Relaxed point defects in Se6Bi3Sb (R3m)

Each is one defect in a periodic cell, named by the atoms that it adds and removes. Nearby atoms may have rearranged, and its site needn't be the most stable one. Unless it was free, the lattice is the bulk crystal's, which may come from another functional.

One Se vacancy (Bi21Sb7Se41), relaxed in r2SCAN+rVV10:
69
Lattice="8.2308 7.1281 0 -10.2885 3.564 0 -8.2308 -9.5041 19.5134" pbc="T T T"
Bi -6.172 1.191 1.934
Bi -2.057 1.19 1.933
Bi -8.231 4.754 1.931
Bi -4.118 4.754 1.932
Bi 0.001 4.753 1.941
Bi 4.115 4.753 1.934
Bi -2.059 8.316 1.939
Se -2.059 -1.187 3.507
Se -8.224 2.375 3.504
Se -4.118 2.382 3.505
Se 0.002 2.374 3.508
Se -6.176 5.939 3.503
Se -2.062 5.945 3.508
Se 2.056 5.944 3.507
Se -8.237 0.001 6.332
Se -4.094 0.032 6.344
Se 0.018 -0.034 6.345
Se -2.054 3.555 6.329
Se 2.065 3.573 6.331
Se -4.156 7.127 6.347
Se -6.17 3.563 6.386
Sb -4.115 -2.385 7.828
Sb -10.282 1.195 7.832
Sb -2.064 1.19 7.826
Sb 0.003 4.753 7.759
Sb 2.052 1.146 7.88
Sb -6.134 1.201 7.876
Sb -4.146 4.777 7.875
Se -10.297 -1.192 9.69
Se -6.175 -1.176 9.69
Se -2.056 -1.188 9.674
Se -8.225 2.352 9.685
Se -4.094 2.395 9.692
Se 0.011 2.368 9.686
Se 4.088 2.383 9.689
Bi -10.144 -3.482 11.603
Bi -6.318 -3.476 11.605
Bi -8.234 -0.184 11.613
Bi -12.365 0.007 11.643
Bi -4.1 0.012 11.644
Bi 0.003 -0.022 11.642
Bi -6.174 3.562 11.645
Se -6.183 -5.89 13.163
Se -12.299 -2.394 13.162
Se -4.168 -2.376 13.172
Se -10.264 1.141 13.172
Se -6.212 1.154 13.163
Se -2.031 1.233 13.171
Se -12.35 -4.752 15.985
Se -4.113 -4.754 15.984
Se -8.231 -4.73 15.977
Se -10.27 -1.199 15.978
Se -6.192 -1.198 15.978
Se -2.057 -1.187 15.976
Se -8.231 2.38 15.985
Bi -8.232 -7.129 17.545
Bi -2.059 -3.562 17.545
Bi -4.114 0.003 17.545
Bi -14.404 -3.563 17.557
Bi -10.286 -3.562 17.552
Bi -6.175 -3.562 17.552
Bi -8.231 -0.002 17.553
Se -14.4 -5.941 19.501
Se -10.296 -5.945 19.499
Se -6.178 -5.941 19.507
Se -12.346 -2.369 19.504
Se -8.232 -2.376 19.504
Se -4.105 -2.379 19.496
Se -0.003 -2.365 19.496
